Relaxed crystal structures

YMn4Cu4Al4 (I4/mmm), relaxed in r2SCAN:
{"group": "I4/mmm", "cell": {"a": 8.744, "c": 5.1}, "sites": [["Y", "2a", 0, 0, 0], ["Cu", "8f", 0.25, 0.25, 0.25], ["Al", "8i", 0.3498, 0, 0], ["Mn", "8j", 0.2829, 0.5, 0]]}

ScMn4Be8 (I4/mmm), relaxed in r2SCAN:
{"group": "I4/mmm", "cell": {"a": 7.795, "c": 4.409}, "sites": [["Sc", "2a", 0, 0, 0], ["Be", "8f", 0.25, 0.25, 0.25], ["Mn", "8i", 0.3541, 0, 0], ["Be", "8j", 0.2814, 0.5, 0]]}

YMn4Cu4Al4 (I4/mmm), relaxed in r2SCAN:
{"group": "I4/mmm", "cell": {"a": 8.836, "c": 4.999}, "sites": [["Y", "2a", 0, 0, 0], ["Mn", "8f", 0.25, 0.25, 0.25], ["Al", "8i", 0.3481, 0, 0], ["Cu", "8j", 0.2642, 0.5, 0]]}

Mn5Ga8 (I4/mmm), relaxed in r2SCAN:
{"group": "I4/mmm", "cell": {"a": 8.232, "c": 6.024}, "sites": [["Mn", "2a", 0, 0, 0], ["Mn", "8h", 0.2305, 0.2305, 0], ["Ga", "16n", 0, 0.2597, 0.2779]]}

LiMn4Ga8 (I4/mmm), relaxed in r2SCAN:
{"group": "I4/mmm", "cell": {"a": 8.693, "c": 5.284}, "sites": [["Li", "2a", 0, 0, 0], ["Mn", "8f", 0.25, 0.25, 0.25], ["Ga", "8i", 0.3113, 0, 0], ["Ga", "8j", 0.2556, 0.5, 0]]}

ScMn4Zn4Ga4 (I4/mmm), relaxed in r2SCAN:
{"group": "I4/mmm", "cell": {"a": 8.668, "c": 5.321}, "sites": [["Sc", "2a", 0, 0, 0], ["Mn", "8f", 0.25, 0.25, 0.25], ["Ga", "8i", 0.3424, 0, 0], ["Zn", "8j", 0.2845, 0.5, 0]]}
